Relaxed crystal structures

K4V2O7 (C2), relaxed in r2SCAN:
{"group": "C2", "cell": {"a": 10.25, "b": 6.234, "c": 7.211, "beta": 102.2}, "sites": [["K", "4c", 0.822, 0.99, 0.2959], ["K", "2a", 0, 0.5071, 0], ["K", "2b", 0, 0.5113, 0.5], ["V", "4c", 0.1358, 0.0037, 0.2017], ["O", "2a", 0, 0.955, 0], ["O", "4c", 0.2835, 0.0376, 0.1393], ["O", "4c", 0.0966, 0.2269, 0.3084], ["O", "4c", 0.1378, 0.7903, 0.3459]]}

K4V2O7 (P-1), relaxed in r2SCAN:
{"group": "P-1", "cell": {"a": 6.041, "b": 5.942, "c": 7.275, "alpha": 100.4, "beta": 100.04, "gamma": 62.43}, "sites": [["K", "2i", 0.8489, 0.7988, 0.2954], ["K", "1e", 0.5, 0.5, 0], ["K", "1h", 0.5, 0.5, 0.5], ["V", "2i", 0.1427, 0.131, 0.2029], ["O", "1a", 0, 0, 0], ["O", "2i", 0.2583, 0.3151, 0.1459], ["O", "2i", 0.9139, 0.3065, 0.3444], ["O", "2i", 0.3704, 0.8816, 0.3076]]}

K4V2O7 (P1), relaxed in r2SCAN:
{"group": "P1", "cell": {"a": 6.039, "b": 5.946, "c": 7.259, "alpha": 100.54, "beta": 100.07, "gamma": 62.47}, "sites": [["K", "1a", 0.857, 0.787, 0.294], ["K", "1a", 0.167, 0.1844, 0.7031], ["K", "1a", 0.513, 0.4907, 0.0155], ["K", "1a", 0.5103, 0.4902, 0.5109], ["V", "1a", 0.1545, 0.1187, 0.2082], ["V", "1a", 0.8727, 0.8552, 0.8033], ["O", "1a", 0.0471, 0.9612, -0.0003], ["O", "1a", 0.2684, 0.3072, 0.1568], ["O", "1a", 0.7503, 0.6816, 0.8671], ["O", "1a", 0.9055, 0.2943, 0.3318], ["O", "1a", 0.6461, 0.1172, 0.7125], ["O", "1a", 0.376, 0.8861, 0.3316], ["O", "1a", 0.082, 0.6755, 0.6472]]}
